Relaxed structures: Fm-3m RbBr(100) on P2/c ZnWO4(010)

1 cell of RbBr(100) on 1 of ZnWO4(010), with [01-1] along [100]; the film is strained by +1.3% and −3.9% in the plane and +0.4% along its normal. The learned potential PET-MAD placed the film on the substrate, for up to three pairs of terminations. DFT then relaxed up to 6 Å on each side of the interface, with the rest of the substrate held and the rest of the film rigid, and the same atoms of each slab alone.

The interface (6 Br, 32 O, 6 Rb, 8 W and 8 Zn atoms), relaxed in r2SCAN+rVV10:
60
Lattice="4.661 0 0 0.0412 4.9081 0 0 0 56" pbc="T T F"
O 3.482 2.785 7.47
O 1.23 4.588 7.471
Zn 4.665 1.235 8.006
W 2.355 3.686 8.516
O 3.361 0.275 9.043
O 1.313 2.187 9.043
O 3.366 2.75 10.222
O 1.351 4.616 10.22
W 2.34 1.228 10.692
Zn 4.691 3.682 11.436
O 3.53 0.475 11.79
O 1.146 1.979 11.788
O 3.552 2.93 13.165
O 1.171 4.432 13.165
Zn 0.01 1.227 13.484
W 2.361 3.681 14.276
O 3.347 0.316 14.716
O 1.334 2.138 14.716
O 3.368 2.77 15.915
O 1.355 4.592 15.915
W 2.341 1.227 16.356
Zn 0.031 3.681 17.148
O 3.531 0.476 17.467
O 1.151 1.978 17.467
O 3.552 2.93 18.854
O 1.171 4.432 18.854
Zn 0.01 1.227 19.173
W 2.361 3.681 19.965
O 3.347 0.316 20.405
O 1.334 2.138 20.405
O 3.368 2.77 21.604
O 1.355 4.592 21.604
W 2.341 1.227 22.044
Zn 0.031 3.681 22.836
O 3.531 0.476 23.155
O 1.151 1.978 23.155
O 3.55 2.93 24.548
O 1.175 4.43 24.549
Zn 0.011 1.226 24.865
W 2.362 3.679 25.655
O 3.345 0.31 26.089
O 1.341 2.139 26.089
O 3.399 2.757 27.305
O 1.333 4.597 27.309
W 2.347 1.223 27.741
Zn 0.032 3.674 28.506
O 3.47 0.398 28.847
O 1.224 2.051 28.845
Br 4.652 3.642 31.294
Rb 2.302 1.187 31.364
Rb 4.639 3.63 34.75
Br 2.288 1.175 34.788
Rb 2.282 1.167 38.195
Br 4.633 3.621 38.195
Br 2.282 1.167 41.637
Rb 4.633 3.621 41.637
Rb 2.293 1.175 45.086
Br 4.629 3.62 45.079
Br 2.281 1.166 48.511
Rb 4.633 3.621 48.512

The strained slab of Fm-3m RbBr(100) alone (6 Br and 6 Rb atoms), relaxed in r2SCAN+rVV10:
12
Lattice="4.661 0 0 0.0412 4.9081 0 0 0 30.24" pbc="T T F"
Rb 2.282 1.184 6.536
Br 4.633 3.641 6.524
Rb 4.644 3.615 9.944
Br 2.289 1.165 9.954
Rb 2.277 1.156 13.399
Br 4.628 3.61 13.399
Br 2.277 1.156 16.841
Rb 4.628 3.61 16.841
Rb 2.288 1.165 20.29
Br 4.623 3.61 20.283
Br 2.275 1.155 23.716
Rb 4.628 3.611 23.716
